Relaxed point defects in Y2Si2O7 (Fd-3m)

Each is one defect in a periodic cell, named by the atoms that it adds and removes. Nearby atoms may have rearranged, and its site needn't be the most stable one. Unless it was free, the lattice is the bulk crystal's, which may come from another functional.

Y in place of one O atom (O55Si16Y17, charge +5), loosely relaxed in r2SCAN:
88
Lattice="0 9.614 0 -9.614 0 0 0 0 9.614" pbc="T T T"
Si -0.036 4.867 0.017
Y -9.577 9.563 0.016
Y -2.377 7.16 0.06
O -1.174 3.705 0.689
O -5.742 9.153 0.74
O -1.838 1.388 1.014
O -8.382 1.217 1.186
O -8.472 4.223 1.202
O -3.614 5.941 1.227
O -0.659 6.051 1.226
O -6.556 6.194 1.183
O -8.349 7.878 1.168
Y -4.063 0.983 1.42
O -3.899 3.19 1.419
O -3.265 8.658 1.52
O -6.199 3.861 1.676
O -0.997 8.409 1.852
Si -7.319 4.935 2.406
Y -9.579 2.386 2.453
Y -2.343 4.865 2.463
Y -4.743 7.141 2.499
Si -9.565 7.176 2.459
Y -7.321 9.553 2.464
Si -5.088 3.121 2.581
Si -2.183 9.223 2.793
O -5.741 1.662 2.869
O -8.429 6.013 3.09
O -3.265 0.882 3.358
O -0.996 0.55 3.606
O -7.874 3.589 3.618
O -1.221 3.557 3.622
O -6.025 5.491 3.617
O -5.978 8.426 3.589
O -1.171 6.479 3.665
O -8.869 8.343 3.673
O -4.203 3.65 3.812
O -2.982 8.194 3.821
O -8.349 1.234 4.137
O -3.607 5.937 4.236
Y -0.046 4.805 4.84
Y -7.191 7.201 4.815
Si -9.565 9.557 4.84
Y -2.376 2.344 4.856
Si -7.386 2.478 4.93
Si -4.818 4.843 4.925
Si -2.386 7.077 4.939
Y -4.744 9.519 4.873
O -6.082 3.604 5.47
O -1.17 8.351 5.537
O -6.556 1.219 5.821
O -0.659 1.176 5.965
O -8.484 3.101 6.046
O -8.424 6.012 6.003
O -8.429 8.925 6.003
O -3.614 1.175 6.075
O -3.64 4.115 6.101
O -1.738 5.945 6.071
O -5.512 5.966 6.051
O -3.608 7.781 6.079
O -6.026 8.399 6.524
O -1.236 3.575 6.559
Y -4.849 2.45 7.129
Si -0.036 2.385 7.149
Si -7.318 9.61 7.08
Y -7.241 4.813 7.203
Si -2.413 4.772 7.245
Si -4.818 7.092 7.173
Y -0.046 7.174 7.21
Y -2.343 9.552 7.151
O -8.472 1.2 7.793
O -3.64 5.916 7.901
O -6.198 0.726 8.153
O -1.174 1.713 8.311
O -9.017 3.61 8.406
O -6.032 3.582 8.435
O -1.236 5.457 8.441
O -6.082 6.545 8.413
O -4.203 8.206 8.366
O -7.874 8.398 8.427
O -3.043 3.511 8.506
O -1.221 8.394 8.459
O -3.899 0.986 8.827
O -8.484 5.97 8.915
Si -5.087 9.437 8.895
Y -7.471 2.526 9.489
Si -2.015 2.564 9.451
Si -7.386 7.085 9.538
Y -4.849 4.887 9.567

Y in place of one O atom (O55Si16Y17, charge -1, atomic moments summing to 1.7 μB), loosely relaxed in r2SCAN:
88
Lattice="0 9.614 0 -9.614 0 0 0 0 9.614" pbc="T T T"
Si -7.214 7.231 0.042
Y -2.376 7.251 0.078
Y -6.948 2.242 0.16
O -1.158 3.62 0.627
O -6.064 8.338 0.669
O -3.519 3.268 1.119
O -8.463 1.25 1.152
O -1.716 1.226 1.176
O -8.42 4.157 1.193
O -6.594 6.035 1.219
O -3.624 6.021 1.208
O -0.687 5.99 1.214
O -8.475 7.82 1.206
O -3.334 8.791 1.339
O -6.02 3.825 1.711
O -1.058 8.411 1.812
Y -5.042 0.34 2.062
Y -0.007 2.485 2.324
Si -4.834 2.799 2.283
Y -2.381 4.846 2.4
Si -7.274 4.857 2.384
Si -0.02 7.134 2.432
Y -4.852 7.09 2.526
Y -7.714 9.484 2.535
Si -2.239 9.514 2.502
O -8.438 5.979 3.072
O -3.334 1.062 3.226
O -6.118 8.536 3.479
O -1.057 0.591 3.605
O -7.894 3.596 3.581
O -1.211 3.606 3.605
O -4.147 3.665 3.58
O -1.212 6.484 3.623
O -6.066 1.73 3.679
O -6.048 5.474 3.651
O -3.022 8.317 3.698
O -9.015 8.248 3.768
O -8.476 1.197 4.197
O -3.601 5.966 4.182
Y -2.376 2.325 4.766
Si -7.214 2.36 4.785
Y -9.596 4.78 4.825
Si -4.811 4.817 4.841
Y -7.14 7.193 4.823
Si -2.405 7.171 4.845
Y -4.854 9.491 4.925
Si -0.021 9.584 4.883
O -6.011 3.616 5.476
O -1.213 8.393 5.532
O -6.594 1.183 5.982
O -3.625 1.193 5.995
O -0.688 1.188 6.027
O -8.407 3.064 5.999
O -3.584 4.136 5.983
O -8.396 5.992 6.024
O -1.722 5.997 6.02
O -3.601 7.834 6.05
O -8.439 8.944 6.038
O -5.447 5.965 6.051
O -1.177 3.612 6.527
O -6.048 8.365 6.542
Y -4.787 2.508 7.102
Si -7.274 0.018 7.159
Y -2.381 0.002 7.171
Si -9.588 2.432 7.221
Si -2.362 4.812 7.204
Y -9.596 7.191 7.236
Si -4.811 7.175 7.199
Y -7.25 4.759 7.257
O -8.42 1.209 7.859
O -3.583 6.033 7.879
O -6.021 0.69 8.193
O -1.159 1.775 8.396
O -8.95 3.641 8.375
O -5.993 3.571 8.446
O -3.032 3.655 8.361
O -1.177 5.489 8.404
O -6.011 6.54 8.399
O -7.894 8.435 8.42
O -4.147 8.436 8.352
O -1.212 8.411 8.41
O -3.52 1.283 8.748
O -8.407 6.017 8.953
Si -4.836 0.116 9.219
Y -0.007 0.078 9.531
Y -4.787 4.917 9.509
Si -2.36 2.455 9.561
Si -9.588 4.795 9.584

Y in place of one O atom (O55Si16Y17, charge -3, atomic moments summing to 1.8 μB), loosely relaxed in r2SCAN:
88
Lattice="0 9.614 0 -9.614 0 0 0 0 9.614" pbc="T T T"
Y -4.859 4.779 0.022
Si -7.215 7.239 0.004
Y -7.321 2.263 0.109
Y -2.473 7.159 0.071
O -1.212 3.649 0.609
O -5.947 8.392 0.588
O -5.331 1.322 1.076
O -8.348 4.233 1.136
O -1.758 1.171 1.209
O -3.553 3.105 1.205
O -0.693 5.958 1.236
O -6.548 6.051 1.225
O -8.454 7.81 1.244
O -3.602 8.958 1.174
O -3.704 5.975 1.289
O -5.946 3.673 1.762
O -1.312 8.29 1.84
Y -9.199 0.262 1.99
Y -9.44 2.683 2.23
Y -6.751 0.163 2.26
Si -4.756 2.471 2.387
Si -7.157 4.839 2.416
Y -2.437 4.788 2.432
Y -4.877 7.316 2.418
Si -2.483 9.593 2.404
Si -0.046 7.092 2.451
O -3.578 1.236 3.05
O -8.447 5.958 3.097
O -5.924 1.83 3.615
O -7.82 3.649 3.615
O -4.11 3.626 3.612
O -1.209 3.59 3.614
O -6.015 5.486 3.631
O -1.244 6.474 3.649
O -3.125 8.405 3.626
O -1.264 0.591 3.668
O -9.051 8.291 3.715
O -6.173 8.323 3.734
O -8.421 1.169 4.162
O -3.631 6.006 4.177
Y -4.832 9.611 4.732
Y -2.378 2.338 4.78
Si -7.195 2.412 4.765
Si -4.811 4.817 4.829
Y -0.029 4.787 4.84
Y -7.281 7.158 4.877
Si -2.452 7.178 4.854
Si -0.001 9.592 4.887
O -6.004 3.613 5.488
O -1.223 8.404 5.529
O -6.507 1.197 5.947
O -3.602 1.172 6.003
O -0.648 1.235 5.981
O -8.417 3.103 5.956
O -3.613 4.139 6.016
O -5.487 5.991 6.037
O -1.773 6.007 6.035
O -3.617 7.85 6.022
O -8.386 8.957 6.007
O -8.501 5.974 6.107
O -1.209 3.626 6.513
O -5.997 8.394 6.532
Si -7.134 0.008 7.158
Y -4.812 2.385 7.213
Si -9.599 2.471 7.159
Si -2.427 4.817 7.214
Si -4.809 7.202 7.211
Y -2.329 9.61 7.235
Y -7.233 4.778 7.261
Y -0.015 7.315 7.28
O -8.289 1.321 7.732
O -3.634 5.992 7.891
O -5.933 0.644 8.335
O -1.213 1.83 8.327
O -8.973 3.673 8.349
O -7.8 8.392 8.35
O -6.031 3.554 8.434
O -3.085 3.613 8.407
O -1.227 5.486 8.419
O -6.017 6.516 8.42
O -4.129 8.395 8.4
O -1.331 8.322 8.574
O -3.545 1.198 8.908
O -8.437 6.051 8.951
Y -9.472 0.162 9.157
Si -4.755 0.009 9.535
Si -2.363 2.412 9.598
Si -0.013 4.839 9.561

Y in place of one O atom (O55Si16Y17, charge +2, atomic moments summing to 0.8 μB), loosely relaxed in r2SCAN:
88
Lattice="0 9.614 0 -9.614 0 0 0 0 9.614" pbc="T T T"
Si -7.232 7.21 0.053
Y -2.409 7.256 0.066
O -1.183 3.605 0.642
O -6.185 8.338 0.882
O -8.255 1.165 1.207
O -1.678 1.202 1.173
O -3.605 3.131 1.191
O -8.436 4.123 1.177
O -6.594 5.965 1.213
O -3.615 5.997 1.219
O -0.706 5.969 1.205
O -8.529 7.765 1.193
O -3.37 8.819 1.353
O -6.041 3.71 1.703
O -1.077 8.409 1.822
Y -5.011 0.299 2.02
Y -9.568 2.404 2.351
Si -4.851 2.81 2.434
Si -7.289 4.817 2.386
Y -2.35 4.812 2.379
Si -0.061 7.094 2.422
Y -4.91 7.003 2.475
Si -2.232 9.522 2.51
Y -7.708 9.299 2.554
O -8.448 5.96 3.068
O -3.393 1.132 3.161
O -5.975 1.809 3.52
O -1.075 0.614 3.619
O -7.881 3.581 3.573
O -1.17 3.57 3.57
O -4.117 3.701 3.622
O -1.241 6.476 3.613
O -6.045 8.478 3.585
O -6.053 5.469 3.653
O -3.015 8.381 3.715
O -9.028 8.227 3.771
O -8.416 1.166 4.145
O -3.645 6.025 4.185
Si -7.212 2.389 4.763
Y -2.346 2.35 4.77
Y -0.012 4.779 4.824
Si -2.41 7.188 4.847
Si -4.799 4.851 4.862
Y -7.18 7.17 4.876
Si -0.012 9.585 4.883
Y -4.797 9.506 4.98
O -5.998 3.626 5.446
O -1.203 8.406 5.539
O -6.554 1.188 5.889
O -3.584 1.209 6.001
O -0.656 1.204 6.006
O -8.399 3.07 5.987
O -3.584 4.176 6.001
O -8.432 6.005 6.019
O -1.733 6.011 6.025
O -8.424 8.943 6.029
O -5.483 5.999 6.056
O -3.616 7.856 6.052
O -1.183 3.61 6.534
O -6.041 8.382 6.538
Si -7.257 0.016 7.138
Y -4.767 2.546 7.065
Y -2.313 0.028 7.171
Si -9.599 2.428 7.182
Y -7.232 4.814 7.23
Si -2.369 4.829 7.216
Si -4.808 7.199 7.234
Y -0.006 7.192 7.258
O -8.41 1.217 7.835
O -3.593 6.054 7.899
O -6.023 0.767 8.147
O -1.141 1.764 8.397
O -8.93 3.618 8.39
O -5.982 3.606 8.392
O -3.035 3.662 8.398
O -1.18 5.482 8.408
O -7.863 8.448 8.437
O -4.165 8.483 8.356
O -5.992 6.576 8.453
O -1.205 8.425 8.451
O -3.506 1.302 8.748
O -8.407 6.004 8.949
Si -4.791 0.243 9.122
Y -7.257 2.436 9.523
Y -4.768 4.859 9.531
Y -9.585 0.046 9.573
Si -2.332 2.442 9.566
Si -0.006 4.815 9.592

Y in place of one O atom (O55Si16Y17, charge +4, atomic moments summing to 0.6 μB), loosely relaxed in r2SCAN:
88
Lattice="0 9.614 0 -9.614 0 0 0 0 9.614" pbc="T T T"
Si -0.01 4.853 0.008
Y -2.371 7.164 0.068
O -1.162 3.707 0.687
O -5.743 8.908 0.714
O -1.848 1.389 1.013
O -8.429 1.217 1.185
O -8.46 4.221 1.208
O -3.622 5.953 1.22
O -0.655 6.051 1.222
O -6.568 6.172 1.186
O -8.35 7.887 1.164
Y -4.131 1.02 1.382
O -3.872 3.208 1.492
O -3.284 8.692 1.495
O -6.192 3.858 1.729
O -1.009 8.419 1.839
Y -9.584 2.416 2.438
Si -7.321 4.946 2.41
Si -9.57 7.19 2.448
Y -7.315 9.579 2.437
Y -2.371 4.875 2.477
Y -4.769 7.181 2.45
Si -5.09 3.108 2.63
Si -2.206 9.256 2.76
O -5.743 1.688 3.109
O -8.432 6.029 3.088
O -3.284 0.908 3.324
O -1.009 0.564 3.597
O -7.891 3.609 3.627
O -1.227 3.57 3.623
O -6.029 5.51 3.627
O -5.989 8.439 3.577
O -1.172 6.49 3.661
O -8.869 8.362 3.654
O -4.188 3.682 3.832
O -2.987 8.217 3.799
O -8.35 1.238 4.129
O -3.608 5.954 4.236
Y -0.042 4.814 4.836
Y -7.184 7.203 4.813
Si -9.57 9.568 4.826
Y -4.77 9.566 4.835
Y -2.371 2.335 4.853
Si -7.365 2.474 4.913
Si -4.816 4.852 4.935
Si -2.393 7.095 4.921
O -6.076 3.596 5.473
O -1.172 8.355 5.526
O -6.569 1.216 5.845
O -0.655 1.18 5.964
O -8.477 3.096 6.031
O -8.422 6.019 5.997
O -8.433 8.927 5.987
O -3.622 1.181 6.063
O -3.635 4.111 6.116
O -5.514 5.959 6.057
O -1.738 5.953 6.063
O -3.608 7.781 6.062
O -6.03 8.389 6.506
O -1.232 3.579 6.562
Y -2.371 9.539 7.142
Si -7.321 9.606 7.07
Y -4.846 2.434 7.17
Si -0.01 2.394 7.163
Y -7.273 4.795 7.221
Si -2.408 4.778 7.238
Si -4.816 7.081 7.164
Y -0.042 7.18 7.202
O -8.46 1.195 7.794
O -3.635 5.9 7.905
O -6.192 0.673 8.157
O -1.162 1.715 8.309
O -4.188 8.185 8.334
O -8.999 3.613 8.403
O -6.038 3.611 8.405
O -1.232 5.455 8.438
O -6.076 6.543 8.42
O -7.891 8.389 8.407
O -1.227 8.393 8.446
O -3.045 3.487 8.529
O -3.873 0.911 8.808
O -8.477 5.985 8.921
Si -5.09 9.386 8.908
Si -1.992 2.559 9.458
Si -7.365 7.102 9.543
Y -7.332 2.461 9.556
Y -4.846 4.846 9.582
Y -9.583 9.578 9.6

Y in place of one O atom (O55Si16Y17, charge -2, atomic moments summing to 0.8 μB), loosely relaxed in r2SCAN:
88
Lattice="0 9.614 0 -9.614 0 0 0 0 9.614" pbc="T T T"
Si -7.224 7.24 0.063
Y -2.403 7.264 0.087
Y -6.942 2.25 0.153
O -1.143 3.617 0.624
O -6.13 8.351 0.732
O -8.493 1.286 1.117
O -3.486 3.298 1.1
O -1.734 1.229 1.173
O -8.416 4.158 1.197
O -6.601 6.035 1.215
O -3.628 6.014 1.212
O -0.689 5.99 1.219
O -8.513 7.821 1.201
O -3.367 8.776 1.366
O -5.999 3.836 1.693
O -1.097 8.399 1.808
Y -5.144 0.359 2.045
Si -4.763 2.821 2.208
Y -0.03 2.466 2.346
Si -7.26 4.861 2.381
Y -2.374 4.873 2.411
Si -0.023 7.14 2.437
Y -7.721 9.496 2.528
Si -2.277 9.499 2.517
Y -4.8 7.141 2.574
O -8.432 5.982 3.076
O -3.368 1.034 3.242
O -6.169 8.524 3.488
O -1.097 0.594 3.618
O -7.893 3.593 3.577
O -1.22 3.609 3.611
O -4.124 3.654 3.568
O -1.197 6.472 3.638
O -6.138 1.662 3.667
O -6.036 5.464 3.653
O -2.984 8.294 3.721
O -9.04 8.265 3.752
O -8.518 1.204 4.199
O -3.575 5.948 4.199
Si -7.225 2.339 4.778
Y -2.404 2.316 4.752
Y -9.583 4.762 4.821
Si -4.809 4.813 4.831
Y -7.129 7.195 4.82
Si -2.383 7.149 4.867
Y -4.802 9.44 4.873
Si -0.025 9.579 4.878
O -6.004 3.604 5.454
O -1.198 8.379 5.544
O -6.602 1.187 5.983
O -3.631 1.189 6
O -0.692 1.183 6.028
O -8.405 3.066 6
O -3.584 4.129 5.981
O -8.409 5.985 6.031
O -1.707 5.985 6.031
O -8.433 8.94 6.035
O -5.444 5.95 6.065
O -3.576 7.817 6.067
O -1.173 3.606 6.529
O -6.036 8.363 6.551
Y -4.802 2.502 7.07
Y -2.375 9.606 7.143
Si -7.261 0.022 7.156
Si -9.58 2.428 7.221
Si -2.353 4.807 7.209
Si -4.809 7.184 7.202
Y -7.233 4.765 7.251
Y -9.582 7.195 7.254
O -8.418 1.205 7.858
O -3.583 6.035 7.886
O -6.001 0.708 8.181
O -1.144 1.777 8.399
O -8.941 3.647 8.369
O -5.977 3.583 8.434
O -3.02 3.659 8.356
O -1.172 5.488 8.41
O -6.004 6.561 8.41
O -7.893 8.439 8.424
O -4.123 8.447 8.361
O -1.219 8.406 8.407
O -3.487 1.301 8.718
O -8.404 6.018 8.951
Si -4.765 0.19 9.196
Si -2.334 2.469 9.546
Y -4.803 4.949 9.514
Y -0.028 0.055 9.551
Si -9.579 4.795 9.589

Y in place of one O atom (O55Si16Y17, charge -4, atomic moments summing to 2.6 μB), loosely relaxed in r2SCAN:
88
Lattice="0 9.614 0 -9.614 0 0 0 0 9.614" pbc="T T T"
Y -4.835 4.779 0.033
Y -7.326 2.288 0.115
Y -2.466 7.148 0.085
O -1.211 3.676 0.583
O -5.938 8.403 0.583
O -5.334 1.318 1.085
O -8.296 4.28 1.085
O -1.76 1.179 1.224
O -3.544 3.094 1.21
O -0.659 6.018 1.179
O -6.521 6.07 1.21
O -8.435 7.853 1.225
O -3.596 8.955 1.178
O -3.669 5.946 1.312
O -5.936 3.678 1.759
O -1.301 8.314 1.841
Y -9.253 0.359 2.042
Y -6.783 0.157 2.246
Y -9.461 2.833 2.251
Si -4.752 2.474 2.395
Y -2.319 4.76 2.421
Si -7.14 4.862 2.395
Si -0.021 7.129 2.426
Y -4.855 7.295 2.421
Si -2.486 9.592 2.425
O -3.596 1.224 3.062
O -8.389 6.018 3.063
O -5.938 1.819 3.614
O -4.125 3.615 3.624
O -7.794 3.676 3.614
O -5.999 5.49 3.624
O -1.226 6.481 3.629
O -3.134 8.389 3.629
O -1.3 0.564 3.703
O -1.314 3.437 3.715
O -9.051 8.314 3.703
O -6.182 8.304 3.713
O -8.435 1.179 4.164
O -3.619 5.995 4.181
Y -0.018 4.758 4.722
Y -4.856 9.596 4.722
Si -7.204 2.41 4.762
Si -4.805 4.808 4.818
Y -2.464 2.316 4.869
Y -7.294 7.146 4.87
Si -2.451 7.163 4.854
Si -0.021 9.592 4.888
O -6.009 3.605 5.49
O -1.225 8.388 5.537
O -6.521 1.192 5.947
O -8.421 3.093 5.947
O -0.66 1.224 5.999
O -3.627 4.126 6.031
O -5.488 5.986 6.031
O -1.777 5.995 6.022
O -3.619 7.837 6.022
O -8.389 8.954 5.999
O -3.67 1.091 6.072
O -8.523 5.944 6.072
O -1.221 3.615 6.527
O -5.999 8.393 6.527
Si -7.14 0.007 7.155
Y -4.836 2.371 7.239
Si -9.606 2.473 7.155
Y -7.245 4.778 7.239
Si -2.414 4.808 7.209
Si -4.805 7.199 7.209
Y -0.018 7.294 7.258
Y -2.32 9.595 7.258
O -8.296 1.318 7.736
O -3.627 5.987 7.892
O -5.936 0.644 8.339
O -1.211 1.819 8.341
O -8.97 3.677 8.34
O -7.795 8.402 8.341
O -6.033 3.581 8.437
O -3.086 3.605 8.412
O -1.22 5.49 8.403
O -6.009 6.527 8.412
O -4.124 8.393 8.403
O -1.311 8.302 8.582
O -3.544 1.193 8.923
O -8.421 6.07 8.924
Y -9.46 0.154 9.183
Si -4.753 0.008 9.543
Si -9.606 4.862 9.544
Si -2.359 2.41 9.607
Si -7.204 7.255 9.607

Y in place of one Si atom (O56Si15Y17, charge -1), loosely relaxed in r2SCAN:
88
Lattice="0 9.614 0 -9.614 0 0 0 0 9.614" pbc="T T T"
Y -7.2 2.414 0.016
O -1.171 3.591 0.674
O -6.023 8.444 0.675
O -3.613 3.026 1.118
O -6.589 6.001 1.119
O -8.41 1.203 1.197
O -5.471 1.198 1.193
O -1.722 1.199 1.194
O -8.417 4.142 1.193
O -3.608 6.008 1.182
O -0.68 6.023 1.167
O -8.416 7.892 1.195
O -3.591 8.934 1.167
O -5.993 3.621 1.742
O -1.199 8.414 1.719
Y -7.199 0.021 2.409
Si -2.395 0.001 2.389
Y -9.59 2.415 2.41
Si -4.754 2.358 2.354
Y -2.369 4.804 2.354
Si -7.257 4.861 2.353
Si 0 7.218 2.39
Y -4.807 7.251 2.359
O -3.612 1.123 3.021
O -8.491 6.002 3.022
O -3.931 3.431 3.426
O -6.184 5.685 3.425
O -1.17 0.678 3.586
O -5.994 1.745 3.616
O -7.869 3.622 3.617
O -1.191 3.605 3.6
O -1.12 6.59 3.61
O -8.935 8.444 3.586
O -6.009 8.425 3.603
O -3.025 8.494 3.609
O -3.427 6.187 3.919
O -8.417 1.198 4.137
Si -2.356 7.258 4.746
Y -4.811 0.002 4.805
Si 0.001 0.001 4.803
Y -2.366 2.362 4.796
Y -4.803 4.811 4.808
Y -0.004 4.805 4.802
Y -7.253 7.247 4.799
Si -7.256 2.357 4.858
O -1.197 8.417 5.468
O -6.183 3.429 5.68
O -6.59 1.122 5.997
O -3.605 1.188 6.002
O -0.681 1.171 6.017
O -8.491 3.026 5.998
O -8.428 6.007 6.004
O -1.746 5.992 5.989
O -3.624 7.867 5.988
O -8.443 8.933 6.018
O -3.425 3.923 6.181
O -5.693 6.187 6.181
O -1.12 3.615 6.586
O -6.001 8.495 6.587
Si -7.22 0.001 7.215
Y -4.803 2.365 7.246
Si -0.001 2.394 7.214
Y -7.249 4.801 7.245
Y -0.019 7.204 7.199
Y -2.414 9.594 7.193
Si -2.356 4.753 7.253
Si -4.864 7.258 7.252
O -8.416 1.199 7.887
O -3.623 5.992 7.861
O -6.023 0.679 8.439
O -1.2 1.723 8.41
O -8.935 3.591 8.439
O -6.008 3.604 8.422
O -1.197 5.474 8.413
O -7.891 8.415 8.411
O -4.142 8.417 8.412
O -1.204 8.412 8.411
O -3.025 3.613 8.488
O -6 6.591 8.49
O -3.592 1.171 8.93
O -8.443 6.023 8.929
Si -4.807 0 9.61
Y 0.001 0.003 9.611
Si -2.395 2.394 9.61
Y -4.811 4.809 9.608
Si 0.001 4.807 9.61
Si -7.22 7.219 9.611
Y -2.417 7.197 9.593

Si in place of one O atom (O55Si17Y16, charge +2), loosely relaxed in r2SCAN:
88
Lattice="0 9.614 0 -9.614 0 0 0 0 9.614" pbc="T T T"
Si -7.217 7.226 -0.001
O -1.188 3.6 0.609
O -5.998 8.456 0.68
O -3.517 2.904 0.968
O -1.653 1.135 1.137
O -8.317 1.213 1.208
O -8.478 4.189 1.19
O -3.614 5.951 1.186
O -0.688 6.002 1.187
O -6.58 6.072 1.202
O -8.416 7.878 1.204
O -3.474 8.762 1.16
Si -4.344 1.521 1.518
O -1.124 8.364 1.749
O -6.193 3.77 1.763
Y -0.022 2.382 2.382
Y -2.366 4.834 2.386
Si -7.334 4.93 2.394
Y -4.805 7.194 2.376
Si -0.013 7.182 2.4
Si -2.279 9.453 2.407
Y -7.38 9.5 2.489
Si -5.399 2.827 2.824
O -3.517 0.971 2.901
O -8.457 6.04 3.068
O -1.187 0.612 3.599
O -7.948 3.63 3.627
O -1.23 3.581 3.577
O -6.064 5.521 3.635
O -1.211 6.501 3.591
O -3.026 8.337 3.615
O -8.954 8.38 3.632
O -6.005 8.415 3.587
O -4.258 3.667 3.664
O -6.193 1.765 3.767
O -3.623 5.996 4.148
O -8.478 1.192 4.187
Y -2.363 2.394 4.832
Y -0.025 4.801 4.797
Y -7.205 7.215 4.841
Si -2.402 7.175 4.804
Y -4.782 9.512 4.844
Si -0.019 9.591 4.832
Si -7.333 2.396 4.928
Si -4.832 4.879 4.878
O -6.063 3.638 5.518
O -1.191 8.379 5.47
O -3.614 1.19 5.946
O -0.688 1.189 6
O -8.456 3.07 6.039
O -3.622 4.151 5.994
O -8.423 5.993 5.99
O -5.483 6.036 6.034
O -1.745 5.998 5.996
O -3.607 7.863 6.004
O -8.419 8.941 6.027
O -6.58 1.204 6.071
O -1.21 3.594 6.499
O -6 8.422 6.548
Si -7.216 0.002 7.224
Y -4.807 2.377 7.197
Si -0.011 2.402 7.18
Y -7.205 4.842 7.212
Si -2.402 4.808 7.172
Y -9.611 7.207 7.204
Si -4.803 7.212 7.209
Y -2.379 9.588 7.166
O -8.414 1.206 7.876
O -3.606 6.008 7.859
O -3.025 3.621 8.333
O -1.121 1.751 8.362
O -8.953 3.635 8.378
O -6.003 3.592 8.414
O -1.19 5.474 8.377
O -6 6.551 8.419
O -7.859 8.418 8.416
O -4.14 8.382 8.378
O -1.192 8.417 8.416
O -5.996 0.681 8.454
O -3.469 1.168 8.757
O -8.419 6.029 8.939
Si -2.281 2.411 9.445
Y -7.376 2.493 9.498
Y -4.78 4.852 9.51
Si -4.784 9.513 9.516
Si -0.019 4.834 9.589
Y -2.38 7.167 9.588
Y -9.582 9.604 9.601

Si in place of one O atom (O55Si17Y16, charge +4), loosely relaxed in r2SCAN:
88
Lattice="0 9.614 0 -9.614 0 0 0 0 9.614" pbc="T T T"
Y -0.027 0.003 0.01
O -1.044 3.642 0.619
O -6.111 8.428 0.607
O -3.327 3.098 1.056
O -1.901 1.13 1.209
O -8.374 1.207 1.207
O -8.406 4.191 1.181
O -3.619 6.045 1.186
O -0.676 6.015 1.184
O -6.567 6.054 1.191
O -8.478 7.869 1.197
O -3.996 9.225 1.238
Si -3.725 1.375 1.382
O -6.114 3.663 1.712
O -1.243 8.387 1.765
Y -2.4 4.845 2.418
Si -7.272 4.883 2.39
Y -4.843 7.215 2.409
Si -0.009 7.158 2.41
Y -9.514 2.461 2.461
Y -7.395 9.486 2.48
Si -5.223 2.61 2.609
Si -2.143 9.478 2.698
O -3.348 1.055 3.114
O -8.434 6.009 3.059
O -7.901 3.612 3.608
O -4.234 3.582 3.572
O -1.236 3.581 3.582
O -6.031 5.482 3.586
O -1.202 6.509 3.602
O -3.016 8.339 3.619
O -8.951 8.363 3.633
O -6.018 8.432 3.607
O -1.037 0.632 3.657
O -6.114 1.716 3.661
O -3.621 5.971 4.115
O -8.403 1.184 4.195
Y -2.4 2.415 4.845
Si -4.832 4.814 4.805
Y -0.024 4.805 4.799
Si -2.407 7.145 4.808
Y -7.197 7.177 4.811
Si -7.272 2.393 4.881
Si -9.561 9.594 4.868
Y -4.843 9.578 4.867
O -6.031 3.592 5.475
O -1.193 8.39 5.483
O -3.617 1.192 6.047
O -0.673 1.187 6.027
O -8.434 3.063 6.008
O -3.62 4.126 5.959
O -8.427 5.998 5.991
O -5.484 5.991 5.984
O -1.75 5.993 5.984
O -3.617 7.843 5.976
O -8.411 8.933 6.018
O -6.566 1.197 6.059
O -1.206 3.604 6.51
O -6.014 8.398 6.544
Si -2.41 4.822 7.131
Si -4.822 7.158 7.149
Y -2.348 9.531 7.091
Y -4.844 2.412 7.205
Si -0.007 2.413 7.159
Y -7.201 4.816 7.169
Y -9.592 7.209 7.202
Si -7.265 9.592 7.205
O -3.616 5.988 7.833
O -8.476 1.2 7.873
O -3.031 3.641 8.323
O -6.1 0.62 8.439
O -1.255 1.761 8.402
O -8.952 3.632 8.361
O -6.021 3.607 8.427
O -1.194 5.482 8.383
O -6.017 6.543 8.388
O -7.933 8.403 8.399
O -4.125 8.355 8.353
O -1.211 8.42 8.42
O -8.413 6.018 8.927
O -3.949 1.248 9.21
Si -2.171 2.718 9.443
Si -4.951 9.364 9.365
Y -7.393 2.481 9.49
Y -2.339 7.085 9.528
Si -9.563 4.864 9.59
Y -4.859 4.881 9.57
Si -7.268 7.206 9.588
